Relaxed structures: F-43m ZnS(100) on Aem2 Bi2TeO5(100)

6 cells of ZnS(100) on 2 of Bi2TeO5(100), with [010] along [001]; the film is strained by +2.3% and +2.0% in the plane and −2.7% along its normal. The learned potential PET-MAD placed the film on the substrate, for up to three pairs of terminations. DFT then relaxed up to 6 Å on each side of the interface, with the rest of the substrate held and the rest of the film rigid, and the same atoms of each slab alone.

The interface (32 Bi, 80 O, 42 S, 16 Te and 42 Zn atoms), relaxed in r2SCAN+rVV10:
212
Lattice="5.4944 0 0 0 16.4394 0 0 0 53.76" pbc="T T F"
O 1.599 2.393 7.077
O 1.614 5.812 7.079
O 4.346 10.613 7.077
O 4.361 14.032 7.079
Bi 0.242 4.11 7.66
Bi 2.99 12.329 7.66
Te 2.973 1.324 7.774
Te 2.977 6.899 7.772
Te 0.226 9.543 7.774
Te 0.23 15.119 7.772
O 4.063 2.601 8.615
O 4.079 5.635 8.618
O 1.316 10.82 8.615
O 1.332 13.855 8.618
O 2.122 0.672 9.305
O 2.12 7.555 9.299
O 4.869 8.892 9.305
O 4.867 15.774 9.299
O 0.898 4.103 9.598
O 3.645 12.323 9.598
Bi 2.832 4.109 10.637
Bi 0.085 12.329 10.637
Bi 0.23 1.394 10.762
Bi 0.229 6.827 10.763
Bi 2.977 9.614 10.762
Bi 2.976 15.047 10.763
O 1.771 2.643 11.814
O 1.771 5.577 11.814
O 4.518 10.863 11.814
O 4.518 13.796 11.814
O 1.351 0 12.024
O 4.098 0 12.024
O 1.351 8.22 12.024
O 4.098 8.22 12.024
O 4.518 2.643 12.233
O 4.518 5.577 12.233
O 1.771 10.863 12.233
O 1.771 13.796 12.233
Bi 2.979 1.397 13.286
Bi 2.979 6.823 13.286
Bi 0.232 9.617 13.286
Bi 0.232 15.043 13.286
Bi 0.078 4.11 13.412
Bi 2.825 12.329 13.412
O 3.633 4.11 14.433
O 0.886 12.329 14.433
O 4.872 0.735 14.755
O 4.872 7.485 14.755
O 2.125 8.954 14.755
O 2.125 15.705 14.755
O 1.323 2.611 15.435
O 1.323 5.608 15.435
O 4.07 10.831 15.435
O 4.07 13.828 15.435
Te 0.278 1.31 16.279
Te 0.278 6.91 16.279
Te 3.025 9.53 16.279
Te 3.025 15.129 16.279
Bi 2.903 4.11 16.362
Bi 0.156 12.329 16.362
O 4.426 2.386 17.027
O 4.426 5.833 17.027
O 1.679 10.606 17.027
O 1.679 14.053 17.027
O 1.679 2.386 18.541
O 1.679 5.833 18.541
O 4.426 10.606 18.541
O 4.426 14.053 18.541
Bi 0.156 4.11 19.206
Bi 2.903 12.329 19.206
Te 3.025 1.31 19.289
Te 3.025 6.91 19.289
Te 0.278 9.53 19.289
Te 0.278 15.129 19.289
O 4.07 2.611 20.133
O 4.07 5.608 20.133
O 1.323 10.831 20.133
O 1.323 13.828 20.133
O 2.125 0.735 20.813
O 2.125 7.485 20.813
O 4.872 8.954 20.813
O 4.872 15.705 20.813
O 0.886 4.11 21.135
O 3.633 12.329 21.135
Bi 2.825 4.11 22.156
Bi 0.078 12.329 22.156
Bi 0.232 1.397 22.282
Bi 0.232 6.823 22.282
Bi 2.979 9.617 22.282
Bi 2.979 15.043 22.282
O 1.771 2.643 23.335
O 1.771 5.577 23.335
O 4.518 10.863 23.335
O 4.518 13.796 23.335
O 1.351 0 23.545
O 4.098 0 23.545
O 1.351 8.22 23.545
O 4.098 8.22 23.545
O 4.467 5.528 23.684
O 1.708 13.759 23.714
O 4.554 2.634 23.758
O 1.754 10.861 23.765
Bi 2.981 1.433 24.819
Bi 2.972 6.825 24.783
Bi 0.242 9.588 24.794
Bi 0.216 15.063 24.763
Bi 0.006 4.136 24.951
Bi 2.744 12.348 24.966
O 3.539 3.99 25.89
O 5.449 7.17 25.874
O 2.399 15.546 25.913
O 0.818 12.316 25.993
O 2.398 9.019 26.111
O 4.824 0.745 26.446
O 1.546 2.398 26.954
O 4.017 10.942 27.113
O 3.804 13.646 27.303
O 0.782 5.094 27.551
O 3.635 6.268 27.673
Te 5.444 6.765 27.702
Te 2.897 15.241 27.673
Te 3.044 9.48 27.791
Te 0.356 1.291 27.9
Bi 2.916 4.109 27.876
Bi 0.091 12.33 27.924
O 1.164 14.615 28.18
O 1.458 10.294 28.437
O 4.746 2.661 28.598
Zn 0.176 3.549 30.14
Zn 0.776 9.483 30.167
Zn 0.707 14.726 30.166
S 1.936 2.322 30.699
S 2.009 7.758 30.717
S 4.538 10.695 30.737
S 4.598 16.102 30.729
S 4.497 5.276 30.766
S 2.068 13.146 30.839
Zn 0.532 0.995 32.078
Zn 3.213 3.78 32.073
Zn 0.538 6.505 32.059
Zn 3.299 9.18 32.08
Zn 0.527 11.962 32.137
Zn 3.315 14.669 32.118
S 4.632 2.382 33.36
S 1.871 5.12 33.405
S 4.665 7.851 33.405
S 1.907 10.553 33.401
S 4.672 13.326 33.443
S 1.915 16.071 33.384
Zn 3.285 1.007 34.697
Zn 0.515 3.73 34.699
Zn 3.278 6.477 34.697
Zn 0.53 9.213 34.716
Zn 3.267 11.943 34.705
Zn 0.551 14.713 34.716
S 1.904 2.367 36.009
S 4.651 5.107 36.009
S 1.904 7.847 36.009
S 4.651 10.586 36.009
S 1.904 13.326 36.009
S 4.651 16.066 36.009
Zn 0.53 0.997 37.316
Zn 3.278 3.737 37.316
Zn 0.53 6.477 37.316
Zn 3.278 9.217 37.316
Zn 0.53 11.956 37.316
Zn 3.278 14.696 37.316
S 4.651 2.367 38.623
S 1.904 5.107 38.623
S 4.651 7.847 38.623
S 1.904 10.586 38.623
S 4.651 13.326 38.623
S 1.904 16.066 38.623
Zn 3.278 0.997 39.929
Zn 0.53 3.737 39.929
Zn 3.278 6.477 39.929
Zn 0.53 9.217 39.929
Zn 3.278 11.956 39.929
Zn 0.53 14.696 39.929
S 1.904 2.367 41.236
S 4.651 5.107 41.236
S 1.904 7.847 41.236
S 4.651 10.586 41.236
S 1.904 13.326 41.236
S 4.651 16.066 41.236
Zn 0.529 0.998 42.521
Zn 3.276 3.737 42.543
Zn 0.529 6.478 42.521
Zn 3.276 9.217 42.543
Zn 0.529 11.958 42.521
Zn 3.276 14.697 42.543
S 4.66 2.356 43.847
S 1.891 5.118 43.846
S 4.66 7.836 43.847
S 1.891 10.598 43.846
S 4.66 13.316 43.847
S 1.891 16.078 43.846
Zn 3.272 0.999 45.166
Zn 0.526 3.739 45.164
Zn 3.272 6.479 45.166
Zn 0.526 9.219 45.164
Zn 3.272 11.959 45.166
Zn 0.526 14.699 45.164
S 2.027 2.497 46.516
S 4.525 4.986 46.514
S 2.027 7.977 46.516
S 4.525 10.466 46.514
S 2.027 13.457 46.516
S 4.525 15.945 46.514
Zn 0.53 1.001 46.687
Zn 0.53 6.481 46.687
Zn 0.53 11.961 46.687

The strained slab of F-43m ZnS(100) alone (42 S and 42 Zn atoms), relaxed in r2SCAN+rVV10:
84
Lattice="5.4944 0 0 0 16.4394 0 0 0 30.24" pbc="T T F"
Zn 0.532 3.741 7.056
Zn 0.533 9.22 7.057
Zn 0.534 14.7 7.056
S 2.032 2.245 7.224
S 4.529 5.238 7.226
S 2.034 7.724 7.225
S 4.532 10.719 7.227
S 2.034 13.205 7.224
S 4.532 16.198 7.226
Zn 0.538 0.999 8.575
Zn 3.283 3.739 8.57
Zn 0.537 6.478 8.573
Zn 3.284 9.22 8.571
Zn 0.539 11.959 8.575
Zn 3.284 14.7 8.571
S 4.667 2.381 9.898
S 1.9 5.1 9.899
S 4.667 7.86 9.899
S 1.901 10.579 9.899
S 4.666 13.34 9.898
S 1.9 16.059 9.899
Zn 3.284 1 11.191
Zn 0.536 3.739 11.213
Zn 3.284 6.479 11.191
Zn 0.536 9.219 11.213
Zn 3.284 11.959 11.191
Zn 0.536 14.699 11.213
S 1.908 2.368 12.507
S 4.655 5.108 12.507
S 1.908 7.848 12.507
S 4.655 10.588 12.507
S 1.908 13.328 12.507
S 4.655 16.068 12.507
Zn 0.535 0.998 13.814
Zn 3.282 3.738 13.814
Zn 0.535 6.478 13.814
Zn 3.282 9.218 13.814
Zn 0.535 11.958 13.814
Zn 3.282 14.698 13.814
S 4.655 2.368 15.12
S 1.908 5.108 15.12
S 4.655 7.848 15.12
S 1.908 10.588 15.12
S 4.655 13.328 15.12
S 1.908 16.068 15.12
Zn 3.282 0.998 16.427
Zn 0.535 3.738 16.427
Zn 3.282 6.478 16.427
Zn 0.535 9.218 16.427
Zn 3.282 11.958 16.427
Zn 0.535 14.698 16.427
S 1.908 2.368 17.734
S 4.655 5.108 17.734
S 1.908 7.848 17.734
S 4.655 10.588 17.734
S 1.908 13.328 17.734
S 4.655 16.068 17.734
Zn 0.533 1 19.018
Zn 3.281 3.739 19.041
Zn 0.533 6.479 19.018
Zn 3.281 9.218 19.041
Zn 0.533 11.959 19.018
Zn 3.281 14.698 19.041
S 4.664 2.357 20.345
S 1.895 5.12 20.344
S 4.664 7.837 20.345
S 1.895 10.599 20.344
S 4.664 13.317 20.345
S 1.895 16.079 20.344
Zn 3.277 1.001 21.664
Zn 0.531 3.74 21.662
Zn 3.277 6.48 21.664
Zn 0.531 9.22 21.662
Zn 3.277 11.96 21.664
Zn 0.531 14.7 21.662
S 2.031 2.498 23.014
S 4.529 4.987 23.012
S 2.031 7.978 23.014
S 4.529 10.467 23.012
S 2.031 13.458 23.014
S 4.529 15.947 23.012
Zn 0.534 1.002 23.184
Zn 0.534 6.482 23.184
Zn 0.534 11.962 23.184

The interface (32 Bi, 80 O, 42 S, 16 Te and 42 Zn atoms), relaxed in r2SCAN+rVV10:
212
Lattice="5.4944 0 0 0 16.4394 0 0 0 56" pbc="T T F"
O 1.599 2.393 7.29
O 1.614 5.812 7.292
O 4.346 10.613 7.29
O 4.361 14.032 7.292
Bi 0.242 4.11 7.873
Bi 2.99 12.329 7.873
Te 2.973 1.324 7.987
Te 2.977 6.899 7.985
Te 0.226 9.543 7.987
Te 0.23 15.119 7.985
O 4.063 2.601 8.828
O 4.079 5.635 8.831
O 1.316 10.82 8.828
O 1.332 13.855 8.831
O 2.122 0.672 9.518
O 2.12 7.555 9.512
O 4.869 8.892 9.518
O 4.867 15.774 9.512
O 0.898 4.103 9.811
O 3.645 12.323 9.811
Bi 2.832 4.109 10.85
Bi 0.085 12.329 10.85
Bi 0.23 1.394 10.975
Bi 0.229 6.827 10.976
Bi 2.977 9.614 10.975
Bi 2.976 15.047 10.976
O 1.771 2.643 12.027
O 1.771 5.577 12.027
O 4.518 10.863 12.027
O 4.518 13.796 12.027
O 1.351 0 12.237
O 4.098 0 12.237
O 1.351 8.22 12.237
O 4.098 8.22 12.237
O 4.518 2.643 12.446
O 4.518 5.577 12.446
O 1.771 10.863 12.446
O 1.771 13.796 12.446
Bi 2.979 1.397 13.499
Bi 2.979 6.823 13.499
Bi 0.232 9.617 13.499
Bi 0.232 15.043 13.499
Bi 0.078 4.11 13.625
Bi 2.825 12.329 13.625
O 3.633 4.11 14.646
O 0.886 12.329 14.646
O 4.872 0.735 14.968
O 4.872 7.485 14.968
O 2.125 8.954 14.968
O 2.125 15.705 14.968
O 1.323 2.611 15.648
O 1.323 5.608 15.648
O 4.07 10.831 15.648
O 4.07 13.828 15.648
Te 0.278 1.31 16.492
Te 0.278 6.91 16.492
Te 3.025 9.53 16.492
Te 3.025 15.129 16.492
Bi 2.903 4.11 16.575
Bi 0.156 12.329 16.575
O 4.426 2.386 17.24
O 4.426 5.833 17.24
O 1.679 10.606 17.24
O 1.679 14.053 17.24
O 1.679 2.386 18.755
O 1.679 5.833 18.755
O 4.426 10.606 18.755
O 4.426 14.053 18.755
Bi 0.156 4.11 19.42
Bi 2.903 12.329 19.42
Te 3.025 1.31 19.502
Te 3.025 6.91 19.502
Te 0.278 9.53 19.502
Te 0.278 15.129 19.502
O 4.07 2.611 20.346
O 4.07 5.608 20.346
O 1.323 10.831 20.346
O 1.323 13.828 20.346
O 2.125 0.735 21.026
O 2.125 7.485 21.026
O 4.872 8.954 21.026
O 4.872 15.705 21.026
O 0.886 4.11 21.349
O 3.633 12.329 21.349
Bi 2.825 4.11 22.37
Bi 0.078 12.329 22.37
Bi 0.232 1.397 22.495
Bi 0.232 6.823 22.495
Bi 2.979 9.617 22.495
Bi 2.979 15.043 22.495
O 1.771 2.643 23.548
O 1.771 5.577 23.548
O 4.518 10.863 23.548
O 4.518 13.796 23.548
O 1.351 0 23.758
O 4.098 0 23.758
O 4.491 5.511 23.848
O 1.351 8.22 23.758
O 4.098 8.22 23.758
O 1.737 13.795 23.907
O 1.765 10.785 24.028
O 4.571 2.583 24.06
Bi 2.914 1.412 24.978
Bi 2.999 6.655 25.035
Bi 0.139 9.489 24.959
Bi 0.254 14.943 24.991
Bi 2.737 12.291 25.173
Bi 5.424 4.143 25.265
O 3.34 4.35 25.881
O 0.72 12.54 26.002
O 5.25 7.195 26.102
O 2.278 15.694 26.368
O 1.579 2.602 27.24
O 1.59 8.956 27.163
O 3.919 13.718 27.191
O 4.422 2.29 27.319
O 3.469 11.001 27.294
O 2.085 6.159 27.418
O 5.176 5.079 27.788
Te 0.385 6.825 27.835
Bi 3.136 4.144 27.975
Bi 5.487 12.38 27.969
Te 2.789 15.017 28.028
Te 2.878 9.558 28.348
Te 0.376 1.773 28.407
O 1.132 14.225 28.435
O 1.642 10.33 29.572
O 0.27 3.072 29.78
S 3.202 1.207 30.14
S 3.287 6.819 30.184
S 3.545 12.832 30.212
Zn 2.3 11.192 31.174
Zn 4.677 2.514 31.276
Zn 4.444 7.857 31.738
Zn 2.312 5.668 31.768
Zn 2.343 0.259 31.878
Zn 4.659 13.515 31.927
S 3.43 9.665 32.739
S 3.485 4.009 32.801
S 0.822 12.264 32.821
S 0.612 1.37 32.882
S 0.659 6.829 32.895
S 3.459 15.096 33.073
Zn 2.039 2.74 34.134
Zn 2.072 8.29 34.125
Zn 4.854 10.926 34.106
Zn 4.785 5.407 34.185
Zn 2.06 13.64 34.24
Zn 4.858 0.044 34.301
S 3.426 6.858 35.444
S 3.41 1.4 35.511
S 0.7 4.099 35.486
S 0.696 9.585 35.473
S 3.488 12.279 35.482
S 0.712 15.042 35.521
Zn 4.819 2.731 36.792
Zn 2.072 5.47 36.792
Zn 4.819 8.21 36.792
Zn 2.072 10.95 36.792
Zn 4.819 13.69 36.792
Zn 2.072 16.43 36.792
S 0.698 1.361 38.098
S 3.446 4.101 38.098
S 0.698 6.84 38.098
S 3.446 9.58 38.098
S 0.698 12.32 38.098
S 3.446 15.06 38.098
Zn 2.072 2.731 39.405
Zn 4.819 5.47 39.405
Zn 2.072 8.21 39.405
Zn 4.819 10.95 39.405
Zn 2.072 13.69 39.405
Zn 4.819 16.43 39.405
S 3.446 1.361 40.712
S 0.698 4.101 40.712
S 3.446 6.84 40.712
S 0.698 9.58 40.712
S 3.446 12.32 40.712
S 0.698 15.06 40.712
Zn 4.819 2.731 42.019
Zn 2.072 5.47 42.019
Zn 4.819 8.21 42.019
Zn 2.072 10.95 42.019
Zn 4.819 13.69 42.019
Zn 2.072 16.43 42.019
S 0.698 1.361 43.307
S 3.445 4.1 43.338
S 0.698 6.841 43.307
S 3.445 9.58 43.338
S 0.698 12.321 43.307
S 3.445 15.059 43.338
Zn 4.836 0.011 44.627
Zn 2.049 2.712 44.629
Zn 4.836 5.491 44.627
Zn 2.049 8.192 44.629
Zn 4.836 10.971 44.627
Zn 2.049 13.672 44.629
S 3.446 1.363 45.946
S 0.696 4.104 45.948
S 3.446 6.843 45.946
S 0.696 9.583 45.948
S 3.446 12.323 45.946
S 0.696 15.063 45.948
Zn 4.485 3.07 47.165
Zn 2.404 5.144 47.162
Zn 4.485 8.549 47.165
Zn 2.404 10.624 47.162
Zn 4.485 14.029 47.165
Zn 2.404 16.104 47.162
S 3.435 4.099 48.756
S 3.435 9.579 48.756
S 3.435 15.058 48.756

The strained slab of F-43m ZnS(100) alone (42 S and 42 Zn atoms), relaxed in r2SCAN+rVV10:
84
Lattice="5.4944 0 0 0 16.4394 0 0 0 32" pbc="T T F"
S 3.428 1.374 6.634
S 3.427 6.855 6.634
S 3.427 12.335 6.633
Zn 2.397 0.342 8.238
Zn 4.463 2.4 8.239
Zn 2.397 5.822 8.239
Zn 4.462 7.88 8.239
Zn 2.397 11.302 8.238
Zn 4.462 13.36 8.239
S 0.682 1.37 9.46
S 3.429 4.111 9.462
S 0.681 6.85 9.46
S 3.428 9.591 9.462
S 0.681 12.33 9.46
S 3.429 15.071 9.463
Zn 2.034 2.76 10.78
Zn 4.823 5.461 10.78
Zn 2.035 8.24 10.779
Zn 4.823 10.94 10.78
Zn 2.035 13.72 10.78
Zn 4.824 16.42 10.78
S 3.428 1.37 12.07
S 0.681 4.11 12.097
S 3.428 6.85 12.071
S 0.681 9.589 12.096
S 3.428 12.329 12.07
S 0.681 15.069 12.097
Zn 2.055 -0.001 13.387
Zn 4.802 2.739 13.387
Zn 2.055 5.479 13.387
Zn 4.802 8.219 13.387
Zn 2.055 10.959 13.387
Zn 4.802 13.699 13.387
S 0.681 1.369 14.694
S 3.429 4.109 14.694
S 0.681 6.849 14.694
S 3.429 9.589 14.694
S 0.681 12.329 14.694
S 3.429 15.069 14.694
Zn 4.802 -0.001 16
Zn 2.055 2.739 16
Zn 4.802 5.479 16
Zn 2.055 8.219 16
Zn 4.802 10.959 16
Zn 2.055 13.699 16
S 3.429 1.369 17.307
S 0.681 4.109 17.307
S 3.429 6.849 17.307
S 0.681 9.589 17.307
S 3.429 12.329 17.307
S 0.681 15.069 17.307
Zn 2.055 -0.001 18.614
Zn 4.802 2.739 18.614
Zn 2.055 5.479 18.614
Zn 4.802 8.219 18.614
Zn 2.055 10.959 18.614
Zn 4.802 13.699 18.614
S 0.681 1.37 19.902
S 3.428 4.109 19.933
S 0.681 6.849 19.902
S 3.428 9.588 19.933
S 0.681 12.329 19.902
S 3.428 15.068 19.933
Zn 4.819 0.02 21.222
Zn 2.032 2.721 21.224
Zn 4.819 5.5 21.222
Zn 2.032 8.2 21.224
Zn 4.819 10.979 21.222
Zn 2.032 13.68 21.224
S 3.429 1.372 22.541
S 0.678 4.112 22.544
S 3.429 6.852 22.541
S 0.678 9.592 22.544
S 3.429 12.332 22.541
S 0.678 15.072 22.544
Zn 4.468 3.078 23.76
Zn 2.386 5.153 23.757
Zn 4.468 8.558 23.76
Zn 2.386 10.633 23.757
Zn 4.468 14.038 23.76
Zn 2.386 16.112 23.757
S 3.418 4.107 25.351
S 3.418 9.587 25.351
S 3.418 15.067 25.351
